Relaxed surfaces of Hf2Pb (P63/mmc)

Miller indices refer to the conventional cell with roughly a = 5.1 Å, c = 6.0 Å. A slab's termination, or an adsorbate's site, needn't be the most stable one. Unless it was free, the lattice is the bulk crystal's, which may come from another functional.

A (11-20) slab (20 Hf and 10 Pb atoms), relaxed in r2SCAN:
30
Lattice="5.9669 0 0 0 8.7884 0 0 0 25.148" pbc="T T F"
Pb 1.492 2.704 7.078
Pb 4.475 6.085 7.078
Hf 4.475 3.117 7.569
Hf 1.492 5.671 7.569
Hf 0 0 7.691
Hf 2.983 0 7.691
Hf 1.492 1.519 9.998
Pb 4.475 1.483 10.037
Hf 0 4.394 9.957
Hf 2.983 4.394 9.957
Pb 1.492 7.305 10.037
Hf 4.475 7.269 9.998
Hf 0 0 12.574
Hf 2.983 0 12.574
Pb 1.492 2.943 12.574
Hf 4.475 2.912 12.574
Pb 4.475 5.845 12.574
Hf 1.492 5.876 12.574
Hf 1.492 1.519 15.15
Pb 4.475 1.483 15.111
Pb 1.492 7.305 15.111
Hf 4.475 7.269 15.15
Hf 0 4.394 15.191
Hf 2.983 4.394 15.191
Hf 0 0 17.457
Hf 2.983 0 17.457
Hf 4.475 3.117 17.579
Hf 1.492 5.671 17.579
Pb 1.492 2.704 18.07
Pb 4.475 6.085 18.07

A (10-11) slab (32 Hf and 16 Pb atoms), relaxed in r2SCAN with the first 18 atoms held:
48
Lattice="7.8326 0 0 -3.287 9.6009 0 0 0 29.1531" pbc="T T F"
Pb 4.038 1.383 12.513
Pb 2.395 6.183 12.513
Hf 1.259 3.112 12.807
Hf -0.385 7.913 12.807
Pb 0.122 0.042 13.102
Pb -1.521 4.842 13.102
Hf 6.311 2.161 14.282
Hf 4.668 6.961 14.282
Hf 3.531 3.891 14.577
Hf 1.888 8.691 14.577
Hf 2.395 0.82 14.871
Hf 0.751 5.62 14.871
Pb 0.751 2.939 16.051
Pb -0.892 7.739 16.051
Hf 5.804 4.669 16.346
Hf 4.161 9.469 16.346
Pb 4.668 1.598 16.641
Pb 3.024 6.399 16.641
Pb 2.143 8.956 7.413
Hf 2.41 0.535 7.7
Hf 7.324 1.45 8.49
Hf 4.929 8.158 8.476
Pb 5.564 4.645 8.815
Pb 1.708 3.314 9.13
Hf 4.347 1.744 9.394
Hf 2.781 6.173 9.355
Pb 0.033 7.958 9.551
Hf 1.46 0.55 10.535
Hf 0.164 5.293 10.736
Hf 2.925 9.057 10.657
Hf 6.713 2.447 11.141
Hf 5.182 6.988 11.158
Hf 3.941 4.051 11.351
Hf 1.478 8.531 17.802
Hf 1.993 0.534 18.012
Hf 0.237 5.594 17.995
Hf 5.255 7.288 18.417
Hf 2.495 3.525 18.496
Hf -0.587 2.431 18.618
Pb 5.386 4.624 19.602
Hf 4.359 1.237 19.76
Hf 2.638 6.409 19.798
Pb 3.712 9.267 20.023
Pb -0.145 7.937 20.338
Hf 1.383 1.53 20.663
Hf 0.49 4.424 20.677
Hf 6.296 2.445 21.453
Pb 3.276 3.625 21.74

A (10-11) slab (48 Hf and 24 Pb atoms), relaxed in r2SCAN with the first 18 atoms held:
72
Lattice="7.8326 0 0 -3.287 9.6009 0 0 0 36.2297" pbc="T T F"
Pb 0.751 2.939 16.051
Pb -0.892 7.739 16.051
Hf 5.804 4.669 16.346
Hf 4.161 9.469 16.346
Pb 4.668 1.598 16.641
Pb 3.024 6.399 16.641
Hf 3.024 3.717 17.82
Hf 1.381 8.517 17.82
Hf 1.888 0.646 18.115
Hf 0.244 5.447 18.115
Hf 6.941 2.376 18.41
Hf 5.297 7.177 18.41
Pb 5.297 4.495 19.589
Pb 3.654 9.296 19.589
Hf 4.161 1.424 19.884
Hf 2.517 6.225 19.884
Pb 1.381 3.154 20.179
Pb -0.263 7.955 20.179
Pb 2.123 8.997 7.362
Hf 2.412 0.547 7.678
Hf 4.902 8.178 8.425
Hf 7.311 1.472 8.464
Pb 5.544 4.656 8.895
Pb 1.671 3.311 9.195
Hf 2.794 6.129 9.347
Hf 4.334 1.816 9.355
Pb -0.007 7.883 9.451
Hf 1.443 0.517 10.503
Hf 2.94 9.082 10.536
Hf 0.194 5.315 10.819
Hf 6.689 2.476 11.138
Hf 5.19 6.981 11.141
Hf 3.878 4.057 11.474
Pb 4.055 1.126 12.326
Pb 2.379 6.521 12.402
Hf 1.26 3.089 12.835
Hf -0.41 7.88 12.836
Pb 0.08 0.024 13.067
Pb -1.513 4.842 13.156
Hf 6.269 2.15 14.271
Hf 4.648 6.935 14.298
Hf 3.527 3.901 14.588
Hf 1.901 8.72 14.6
Hf 2.441 0.828 14.809
Hf 0.824 5.644 14.811
Hf 1.309 0.449 21.418
Hf -0.309 5.265 21.421
Hf 6.438 2.192 21.642
Hf 4.777 6.975 21.63
Hf 2.029 8.759 21.931
Hf 3.696 3.943 21.958
Pb 3.645 1.251 23.074
Pb 2.052 6.069 23.163
Hf 0.873 3.004 23.395
Hf -0.745 7.814 23.394
Pb 4.299 9.174 23.828
Pb 5.909 4.967 23.904
Hf 6.087 2.036 24.756
Hf 3.276 3.617 25.092
Hf 1.488 8.713 25.089
Hf 1.938 0.778 25.41
Hf 0.689 5.577 25.727
Hf 3.738 6.612 25.694
Pb -1.148 7.811 26.779
Hf 5.631 4.277 26.875
Hf 3.884 9.565 26.883
Pb 0.461 2.782 27.035
Pb 4.421 1.437 27.335
Hf 2.654 4.621 27.765
Hf 1.776 7.516 27.805
Hf -0.28 5.546 28.552
Pb 4.555 6.697 28.868

A (10-12) slab (20 Hf and 10 Pb atoms), relaxed in r2SCAN:
30
Lattice="5.074 0 0 0 10.6226 0 0 0 25.6959" pbc="T T F"
Pb 2.537 1.217 7.36
Pb 2.537 5.031 7.385
Hf 0 6.479 7.901
Hf 0 3.266 8.014
Hf 2.537 8.685 7.976
Hf 0 0.035 8.304
Hf 2.537 3.112 9.976
Pb 0 8.309 10.145
Hf 2.537 6.723 10.25
Hf 0 4.93 10.409
Hf 2.537 10.291 10.386
Pb 0 1.707 10.741
Pb 2.537 4.811 12.56
Hf 0 10.016 12.55
Hf 2.537 1.392 12.848
Hf 0 6.703 12.848
Hf 0 3.391 13.146
Pb 2.537 8.595 13.136
Pb 0 1.077 14.955
Hf 2.537 3.116 15.31
Hf 0 8.477 15.287
Hf 2.537 6.684 15.446
Pb 0 5.097 15.551
Hf 2.537 10.294 15.72
Hf 0 2.749 17.392
Hf 2.537 4.722 17.72
Hf 0 10.14 17.682
Hf 0 6.928 17.795
Pb 2.537 1.567 18.336
Pb 2.537 8.376 18.311

A (11-22) slab (24 Hf and 12 Pb atoms), relaxed in r2SCAN with the first 16 atoms held:
36
Lattice="7.8326 0 0 0 8.7884 0 0 0 26.5962" pbc="T T F"
Hf 4.038 1.465 11.365
Hf 0.122 2.929 11.365
Pb 0.122 5.859 11.365
Pb 4.038 7.324 11.365
Hf 1.259 0 12.332
Hf 5.175 4.394 12.332
Pb 6.311 1.465 13.298
Pb 2.395 2.929 13.298
Hf 2.395 5.859 13.298
Hf 6.311 7.324 13.298
Hf 3.531 0 14.264
Hf 7.448 4.394 14.264
Hf 0.751 1.465 15.231
Hf 4.668 2.929 15.231
Pb 4.668 5.859 15.231
Pb 0.751 7.324 15.231
Pb 3.122 5.813 7.479
Hf 7.208 7.423 7.74
Hf 0.51 4.686 8.588
Hf 4.494 8.58 8.64
Pb 1.706 1.635 9.12
Pb 5.626 2.782 9.158
Hf 5.584 5.763 9.386
Hf 1.698 7.486 9.519
Hf 6.861 8.778 10.347
Hf 2.864 4.358 10.405
Hf 5.842 0.036 16.191
Hf 1.845 4.405 16.25
Hf 7.008 5.696 17.077
Hf 3.122 7.42 17.21
Pb 3.08 1.612 17.438
Pb 7 2.759 17.477
Hf 4.212 4.603 17.956
Hf 0.364 8.496 18.008
Hf 1.499 5.76 18.856
Pb 5.585 7.37 19.117

A (21-30) slab (28 Hf and 14 Pb atoms), relaxed in r2SCAN:
42
Lattice="5.9669 0 0 0 13.4246 0 0 0 26.0724" pbc="T T F"
Pb 1.492 12.455 7.334
Hf 4.475 12.412 7.642
Pb 4.475 6.859 8.113
Hf 2.996 9.627 8.299
Hf 5.954 9.627 8.299
Hf 1.492 6.54 8.72
Pb 1.492 3.534 8.752
Hf 4.475 4.047 9.168
Hf 3.027 0.927 9.728
Hf 5.924 0.927 9.728
Hf 1.492 11.525 10.281
Pb 4.475 11.476 10.369
Hf 4.475 8.521 10.822
Pb 1.492 8.582 10.849
Hf 0.003 5.71 11.302
Hf 2.98 5.71 11.302
Hf 1.492 2.946 11.805
Pb 4.475 2.931 11.9
Hf 4.475 0.042 12.466
Pb 1.492 0.081 12.478
Hf 0 10.548 13.036
Hf 2.983 10.548 13.036
Hf 1.492 7.629 13.607
Pb 4.475 7.59 13.594
Pb 1.492 4.74 14.172
Hf 4.475 4.726 14.268
Hf 2.987 1.962 14.77
Hf 5.964 1.962 14.77
Pb 4.475 12.514 15.224
Hf 1.492 12.575 15.25
Pb 1.492 9.62 15.703
Hf 4.475 9.57 15.792
Hf 0.043 6.744 16.345
Hf 2.94 6.744 16.345
Hf 1.492 3.625 16.904
Pb 4.475 4.137 17.32
Hf 4.475 1.132 17.352
Hf 0.013 11.469 17.774
Hf 2.971 11.469 17.774
Pb 1.492 0.813 17.96
Hf 1.492 8.684 18.43
Pb 4.475 8.641 18.738

A (11-24) slab (32 Hf and 16 Pb atoms), relaxed in r2SCAN with the first 24 atoms held:
48
Lattice="8.7884 0 0 0 11.7722 0 0 0 24.0013" pbc="T T F"
Hf 4.394 0.837 10.072
Hf 2.929 3.78 10.072
Pb 5.859 3.78 10.072
Hf 4.394 6.724 10.072
Pb 2.929 9.667 10.072
Hf 5.859 9.667 10.072
Pb 1.465 1.593 11.358
Hf 7.324 1.593 11.358
Hf 0 4.537 11.358
Hf 1.465 7.48 11.358
Pb 7.324 7.48 11.358
Hf 0 10.423 11.358
Hf 4.394 2.35 12.644
Pb 2.929 5.293 12.644
Hf 5.859 5.293 12.644
Hf 4.394 8.236 12.644
Hf 2.929 11.179 12.644
Pb 5.859 11.179 12.644
Hf 0 0.163 13.93
Hf 1.465 3.106 13.93
Pb 7.324 3.106 13.93
Hf 0 6.049 13.93
Pb 1.465 8.992 13.93
Hf 7.324 8.992 13.93
Pb 2.852 2.207 7.311
Pb 5.936 8.093 7.311
Hf 5.73 2.314 7.653
Hf 4.427 5.184 7.7
Hf 3.058 8.2 7.653
Hf 4.362 11.07 7.7
Pb 1.44 5.874 8.471
Pb 7.348 11.76 8.471
Hf 1.466 0.096 8.812
Hf 7.322 5.982 8.812
Hf 0.014 3.027 8.852
Hf 8.775 8.914 8.852
Hf 4.38 3.859 15.149
Hf 4.408 9.745 15.149
Hf 5.86 0.904 15.19
Hf 2.928 6.79 15.19
Pb 2.954 1.013 15.53
Pb 5.834 6.899 15.53
Hf 8.756 1.702 16.302
Hf 7.453 4.572 16.348
Hf 0.032 7.588 16.302
Hf 1.336 10.459 16.348
Pb 1.542 4.679 16.691
Pb 7.247 10.565 16.691

A (11-23) slab (56 Hf and 28 Pb atoms), relaxed in r2SCAN with the first 32 atoms held:
84
Lattice="10.6226 0 0 3.3517 16.0025 0 0 0 25.9569" pbc="T T F"
Hf 3.352 1.523 11.022
Hf 10.339 9.524 11.022
Pb 10.713 1.65 11.413
Hf 8.289 6.984 11.413
Pb 7.077 9.651 11.413
Hf 4.654 14.985 11.413
Hf 5.028 7.111 11.804
Hf 12.015 15.112 11.804
Pb 2.978 4.571 12.196
Hf 1.766 7.238 12.196
Pb 9.965 12.572 12.196
Hf 8.753 15.239 12.196
Hf 10.339 4.698 12.587
Hf 6.703 12.699 12.587
Hf 8.289 2.157 12.978
Pb 7.077 4.824 12.978
Hf 4.654 10.159 12.978
Pb 3.442 12.826 12.978
Hf 5.028 2.284 13.37
Hf 12.015 10.286 13.37
Hf 1.766 2.411 13.761
Pb 9.965 7.745 13.761
Hf 8.753 10.412 13.761
Pb 6.329 15.747 13.761
Hf 6.703 7.872 14.152
Hf 13.69 15.874 14.152
Hf 4.654 5.332 14.544
Pb 3.442 7.999 14.544
Hf 11.641 13.333 14.544
Pb 10.429 16 14.544
Hf 1.392 5.459 14.935
Hf 8.379 13.46 14.935
Pb 10.019 3.015 7.556
Hf 6.417 11.102 7.701
Pb 3.681 3.287 8.048
Pb 10.559 11.312 8.041
Hf 3.4 10.976 8.106
Hf 6.976 3.03 8.155
Hf 5.027 0.74 8.475
Hf 11.972 8.794 8.48
Hf 1.646 0.869 8.819
Pb 6.68 6.178 8.783
Hf 8.539 8.928 8.808
Pb 3.047 14.186 8.78
Hf 9.011 0.781 9.134
Hf 5.401 8.827 9.076
Hf 3.389 6.325 9.47
Hf 10.381 14.321 9.478
Pb 6.937 14.445 9.501
Pb 10.605 6.464 9.56
Hf 1.345 3.829 9.787
Hf 8.26 11.832 9.875
Hf 5.084 11.956 10.218
Hf 8.641 3.992 10.286
Hf 12.394 12.116 10.504
Hf 5.392 4.145 10.563
Pb 6.619 1.44 10.742
Pb 3.003 9.418 10.735
Pb 9.928 2.946 15.212
Pb 6.298 10.915 15.22
Hf 8.712 5.655 15.407
Hf 5.057 13.61 15.43
Hf 6.677 3.104 15.683
Hf 3.011 11.015 15.738
Hf 11.638 8.527 16.092
Hf 4.613 0.498 16.165
Pb 3.52 3.258 16.398
Hf 1.394 0.571 16.47
Hf 8.368 8.594 16.499
Pb 10.543 11.247 16.455
Hf 8.862 0.717 16.822
Hf 5.161 8.719 16.879
Hf 9.991 14.313 17.128
Pb 6.321 6.021 17.172
Hf 3.03 6.434 17.158
Pb 13.298 14.016 17.176
Hf 0.851 3.681 17.494
Hf 7.872 11.734 17.475
Hf 8.488 3.727 17.802
Hf 4.873 11.643 17.842
Pb 10.528 6.421 17.901
Pb 6.831 14.406 17.922
Hf 2.782 9.449 18.257
Pb 6.516 1.413 18.404
